Relaxed structures from a DFT study of CH4 adsorbed on hydroxylated bixbyite In2O3(111), with 3.4 bridging OH per nm²

They can include metastable forms and reference structures, such as a clean host or a free molecule. Learned potentials proposed many of the starting structures, and made any amorphous part.

A slab (CH16In48O78), relaxed in r2SCAN+rVV10 with the first 49 atoms held:
143
Lattice="14.3236 0 0 -7.1618 12.4046 0 0 0 28" pbc="T T F"
H 4.276 0.312 5.001
H 11.913 3.546 5
H 5.291 8.563 5
H 0.086 6.326 5.257
H -1.729 9.163 5.256
H 1.632 9.319 5.257
O 4.125 0.157 5.938
O 12.12 3.493 5.937
O 5.232 8.755 5.94
O -0.043 6.332 6.211
O 1.694 9.202 6.211
O -1.659 9.272 6.21
O 3.449 5.996 6.622
O -3.696 6.417 6.621
O 0.241 12.394 6.621
O 8.838 3.029 6.812
O 5.363 3.233 6.812
O 7.277 6.14 6.812
O 10.528 0.131 6.859
O 2.008 3.218 6.858
O 8.942 9.053 6.859
In -1.904 5.331 7.169
In 3.492 8.091 7.17
In -1.595 11.385 7.169
In 3.666 1.933 7.328
In 7.031 1.986 7.265
In 10.812 2.209 7.328
In 9.084 5.096 7.264
In 5.364 5.319 7.264
In 7 8.26 7.328
In -0.003 8.269 7.389
In 1.7 5.216 7.525
In -3.497 8.32 7.525
In 1.79 11.269 7.525
In 0.347 2.245 7.673
In -5.394 10.978 7.673
In 5.04 11.583 7.672
O 1.87 0.644 7.817
O 12.826 1.298 7.816
O 6.782 10.46 7.818
O -0.257 4.351 8.133
O 3.517 10.007 8.134
O -3.268 10.448 8.133
O 5.279 0.783 8.196
O 11.002 4.181 8.196
O 5.197 7.437 8.195
O -1.653 7.294 8.305
O 1.667 7.327 8.305
O -0.021 10.185 8.306
O 7.313 2.247 9.328
O 5.448 4.945 9.327
O 8.717 5.21 9.327
O 10.551 1.843 9.525
O 3.479 2.343 9.525
O 7.448 8.217 9.525
O 1.941 4.882 9.69
O -3.907 8.279 9.69
O 1.959 11.646 9.69
O 0.29 2.021 9.848
O -5.56 11.139 9.848
O 5.262 11.647 9.848
In 2.056 0.873 10.169
In 5.414 1.283 10.205
In 12.535 1.345 10.169
In 10.501 4.048 10.205
In 5.563 7.071 10.204
In 6.886 10.184 10.169
In -0.001 4.139 10.313
In -3.58 10.332 10.313
In 3.573 10.336 10.314
In 7.159 4.134 10.365
In 8.758 1.199 10.462
In 3.818 4.217 10.461
In 1.785 6.926 10.455
In 8.902 6.986 10.461
In -2.06 7.392 10.455
In 0.267 10.489 10.455
O -0.295 6.249 10.773
O 1.893 9.025 10.773
O -1.605 9.533 10.773
O -1.935 3.386 10.949
O 5.193 9.037 10.949
O -3.265 12.384 10.949
O 6.874 0.051 11.131
O 10.838 5.929 11.13
O 3.766 6.423 11.13
O 5.598 3.041 11.376
O 8.886 3.328 11.376
O 6.994 6.032 11.375
O 12.646 0.941 12.313
O 1.65 0.979 12.313
O 7.182 10.483 12.313
O 9.131 0.846 12.464
O 0.265 3.946 12.492
O 3.326 4.071 12.464
O 9.021 7.486 12.463
O -3.88 10.199 12.492
O 3.607 10.662 12.492
O 1.493 6.975 12.791
O -1.87 7.621 12.792
O 0.37 10.21 12.794
In -0.347 6.035 12.954
In 2.105 9.086 12.954
In -1.765 9.685 12.954
In -1.695 3.055 13.111
In 5.36 9.411 13.111
In -3.672 12.342 13.111
In 14.321 -0.001 13.209
In 7.328 0.006 13.323
In 3.501 6.053 13.321
In 10.65 6.344 13.322
In 8.962 2.952 13.448
In 5.235 3.164 13.448
In 7.282 6.286 13.448
In 10.834 0.174 13.463
In 1.893 2.933 13.463
In 8.752 9.296 13.463
O -2.005 5.058 13.778
O 3.78 8.14 13.778
O -1.782 11.609 13.778
O 7.052 2.119 13.892
O 8.958 5.048 13.892
O 5.468 5.234 13.892
O 3.676 1.837 14.042
O 10.89 2.267 14.042
O 6.912 8.299 14.042
O 0.03 1.94 14.404
O -5.5 11.406 14.403
O 5.463 11.462 14.404
O 2.171 4.79 14.7
O -4.104 8.125 14.701
O 1.925 11.893 14.702
H -0.109 1.95 15.357
H 0.778 7.559 15.437
H -0.979 7.888 15.427
H 0.183 9.243 15.443
H 5.525 11.338 15.357
H -5.422 11.522 15.356
H 2.385 4.739 15.636
H -4.258 7.963 15.636
H 1.862 12.107 15.637
C -0.008 8.227 15.793
H -0.016 8.221 16.881

A slab (CH16In48O78), relaxed in r2SCAN+rVV10 with the first 49 atoms held:
143
Lattice="14.3236 0 0 -7.1618 12.4046 0 0 0 28" pbc="T T F"
H 4.276 0.312 5.001
H 11.913 3.546 5
H 5.291 8.563 5
H 0.086 6.326 5.257
H -1.729 9.163 5.256
H 1.632 9.319 5.257
O 4.125 0.157 5.938
O 12.12 3.493 5.937
O 5.232 8.755 5.94
O -0.043 6.332 6.211
O 1.694 9.202 6.211
O -1.659 9.272 6.21
O 3.449 5.996 6.622
O -3.696 6.417 6.621
O 0.241 12.394 6.621
O 8.838 3.029 6.812
O 5.363 3.233 6.812
O 7.277 6.14 6.812
O 10.528 0.131 6.859
O 2.008 3.218 6.858
O 8.942 9.053 6.859
In -1.904 5.331 7.169
In 3.492 8.091 7.17
In -1.595 11.385 7.169
In 3.666 1.933 7.328
In 7.031 1.986 7.265
In 10.812 2.209 7.328
In 9.084 5.096 7.264
In 5.364 5.319 7.264
In 7 8.26 7.328
In -0.003 8.269 7.389
In 1.7 5.216 7.525
In -3.497 8.32 7.525
In 1.79 11.269 7.525
In 0.347 2.245 7.673
In -5.394 10.978 7.673
In 5.04 11.583 7.672
O 1.87 0.644 7.817
O 12.826 1.298 7.816
O 6.782 10.46 7.818
O -0.257 4.351 8.133
O 3.517 10.007 8.134
O -3.268 10.448 8.133
O 5.279 0.783 8.196
O 11.002 4.181 8.196
O 5.197 7.437 8.195
O -1.653 7.294 8.305
O 1.667 7.327 8.305
O -0.021 10.185 8.306
O 7.313 2.247 9.328
O 5.448 4.945 9.327
O 8.717 5.211 9.327
O 10.551 1.843 9.525
O 3.479 2.343 9.525
O 7.448 8.217 9.525
O 1.94 4.882 9.69
O -3.908 8.28 9.69
O 1.959 11.646 9.69
O 0.29 2.021 9.848
O -5.56 11.139 9.848
O 5.262 11.647 9.848
In 2.056 0.873 10.169
In 5.414 1.284 10.205
In 12.535 1.345 10.169
In 10.501 4.048 10.205
In 5.563 7.071 10.205
In 6.886 10.185 10.169
In -0.001 4.139 10.313
In -3.58 10.332 10.313
In 3.573 10.336 10.314
In 7.159 4.134 10.365
In 8.758 1.199 10.461
In 3.818 4.217 10.461
In 1.785 6.926 10.455
In 8.902 6.987 10.461
In -2.06 7.392 10.455
In 0.267 10.489 10.455
O -0.295 6.249 10.773
O 1.893 9.025 10.773
O -1.605 9.533 10.773
O -1.935 3.386 10.949
O 5.192 9.037 10.949
O -3.266 12.384 10.949
O 6.874 0.051 11.13
O 10.838 5.929 11.13
O 3.765 6.423 11.13
O 5.598 3.042 11.376
O 8.886 3.329 11.376
O 6.993 6.033 11.375
O 12.646 0.941 12.313
O 1.65 0.979 12.313
O 7.181 10.483 12.313
O 9.13 0.847 12.464
O 0.265 3.947 12.492
O 3.326 4.071 12.464
O 9.021 7.486 12.463
O -3.88 10.199 12.492
O 3.607 10.662 12.492
O 1.492 6.976 12.793
O -1.871 7.621 12.792
O 0.37 10.211 12.792
In -0.348 6.035 12.954
In 2.105 9.088 12.954
In -1.765 9.685 12.954
In -1.695 3.055 13.111
In 5.359 9.411 13.111
In -3.672 12.342 13.111
In 14.321 -0.001 13.21
In 7.327 0.006 13.322
In 3.499 6.053 13.322
In 10.65 6.344 13.322
In 8.962 2.953 13.448
In 5.234 3.164 13.448
In 7.281 6.286 13.448
In 10.833 0.174 13.463
In 1.892 2.933 13.463
In 8.752 9.296 13.463
O -2.005 5.058 13.778
O 3.779 8.141 13.778
O -1.783 11.609 13.778
O 7.052 2.12 13.892
O 8.957 5.049 13.892
O 5.468 5.235 13.892
O 3.676 1.837 14.042
O 10.89 2.267 14.042
O 6.911 8.299 14.042
O 0.029 1.94 14.404
O -5.5 11.406 14.404
O 5.462 11.462 14.404
O 2.171 4.789 14.701
O -4.103 8.126 14.701
O 1.924 11.892 14.701
H -0.109 1.949 15.357
H 0.762 7.625 15.445
H -0.995 7.947 15.431
H 0.163 9.308 15.431
H 5.524 11.337 15.357
H -5.423 11.521 15.357
H 2.385 4.738 15.637
H -4.257 7.965 15.636
H 1.86 12.104 15.637
C -0.026 8.295 15.793
H -0.034 8.302 16.881

A slab (CH16In48O78), relaxed in r2SCAN+rVV10 with the first 49 atoms held:
143
Lattice="14.3236 0 0 -7.1618 12.4046 0 0 0 28" pbc="T T F"
H 4.276 0.312 5.001
H 11.913 3.546 5
H 5.291 8.563 5
H 0.086 6.326 5.257
H -1.729 9.163 5.256
H 1.632 9.319 5.257
O 4.125 0.157 5.938
O 12.12 3.493 5.937
O 5.232 8.755 5.94
O -0.043 6.332 6.211
O 1.694 9.202 6.211
O -1.659 9.272 6.21
O 3.449 5.996 6.622
O -3.696 6.417 6.621
O 0.241 12.394 6.621
O 8.838 3.029 6.812
O 5.363 3.233 6.812
O 7.277 6.14 6.812
O 10.528 0.131 6.859
O 2.008 3.218 6.858
O 8.942 9.053 6.859
In -1.904 5.331 7.169
In 3.492 8.091 7.17
In -1.595 11.385 7.169
In 3.666 1.933 7.328
In 7.031 1.986 7.265
In 10.812 2.209 7.328
In 9.084 5.096 7.264
In 5.364 5.319 7.264
In 7 8.26 7.328
In -0.003 8.269 7.389
In 1.7 5.216 7.525
In -3.497 8.32 7.525
In 1.79 11.269 7.525
In 0.347 2.245 7.673
In -5.394 10.978 7.673
In 5.04 11.583 7.672
O 1.87 0.644 7.817
O 12.826 1.298 7.816
O 6.782 10.46 7.818
O -0.257 4.351 8.133
O 3.517 10.007 8.134
O -3.268 10.448 8.133
O 5.279 0.783 8.196
O 11.002 4.181 8.196
O 5.197 7.437 8.195
O -1.653 7.294 8.305
O 1.667 7.327 8.305
O -0.021 10.185 8.306
O 7.313 2.247 9.328
O 5.449 4.945 9.327
O 8.717 5.21 9.327
O 10.551 1.843 9.525
O 3.479 2.343 9.525
O 7.448 8.217 9.525
O 1.941 4.882 9.69
O -3.908 8.279 9.69
O 1.959 11.646 9.69
O 0.29 2.021 9.848
O -5.56 11.139 9.848
O 5.262 11.647 9.848
In 2.056 0.872 10.169
In 5.414 1.283 10.205
In 12.535 1.345 10.169
In 10.501 4.048 10.205
In 5.563 7.071 10.204
In 6.886 10.184 10.169
In -0.001 4.138 10.313
In -3.58 10.332 10.313
In 3.573 10.336 10.314
In 7.16 4.134 10.365
In 8.758 1.199 10.461
In 3.818 4.217 10.461
In 1.785 6.925 10.455
In 8.902 6.986 10.461
In -2.06 7.392 10.455
In 0.267 10.489 10.455
O -0.296 6.249 10.773
O 1.893 9.025 10.773
O -1.605 9.532 10.773
O -1.935 3.386 10.949
O 5.192 9.037 10.949
O -3.265 12.384 10.949
O 6.874 0.051 11.13
O 10.838 5.929 11.13
O 3.766 6.422 11.13
O 5.598 3.041 11.375
O 8.886 3.328 11.376
O 6.994 6.032 11.375
O 12.646 0.94 12.313
O 1.65 0.979 12.313
O 7.181 10.483 12.313
O 9.131 0.846 12.464
O 0.265 3.946 12.492
O 3.326 4.07 12.463
O 9.021 7.485 12.464
O -3.88 10.198 12.492
O 3.607 10.662 12.492
O 1.493 6.975 12.792
O -1.87 7.621 12.793
O 0.37 10.21 12.793
In -0.348 6.034 12.954
In 2.105 9.086 12.954
In -1.765 9.685 12.954
In -1.695 3.054 13.111
In 5.359 9.41 13.111
In -3.672 12.341 13.111
In 14.321 -0.001 13.21
In 7.328 0.006 13.322
In 3.5 6.052 13.322
In 10.65 6.344 13.322
In 8.962 2.952 13.448
In 5.234 3.164 13.448
In 7.282 6.286 13.448
In 10.833 0.174 13.463
In 1.893 2.932 13.463
In 8.752 9.296 13.463
O -2.005 5.058 13.778
O 3.78 8.14 13.778
O -1.782 11.608 13.778
O 7.052 2.119 13.892
O 8.958 5.048 13.892
O 5.468 5.234 13.892
O 3.676 1.837 14.042
O 10.89 2.266 14.042
O 6.911 8.299 14.042
O 0.03 1.94 14.404
O -5.5 11.405 14.404
O 5.463 11.461 14.404
O 2.172 4.789 14.701
O -4.103 8.126 14.701
O 1.924 11.892 14.702
H -0.109 1.949 15.357
H 0.797 7.605 15.433
H -0.96 7.928 15.432
H 0.199 9.288 15.44
H 5.524 11.337 15.357
H -5.423 11.52 15.357
H 2.387 4.738 15.636
H -4.254 7.966 15.637
H 1.861 12.108 15.637
C 0.012 8.272 15.792
H 0.01 8.268 16.881
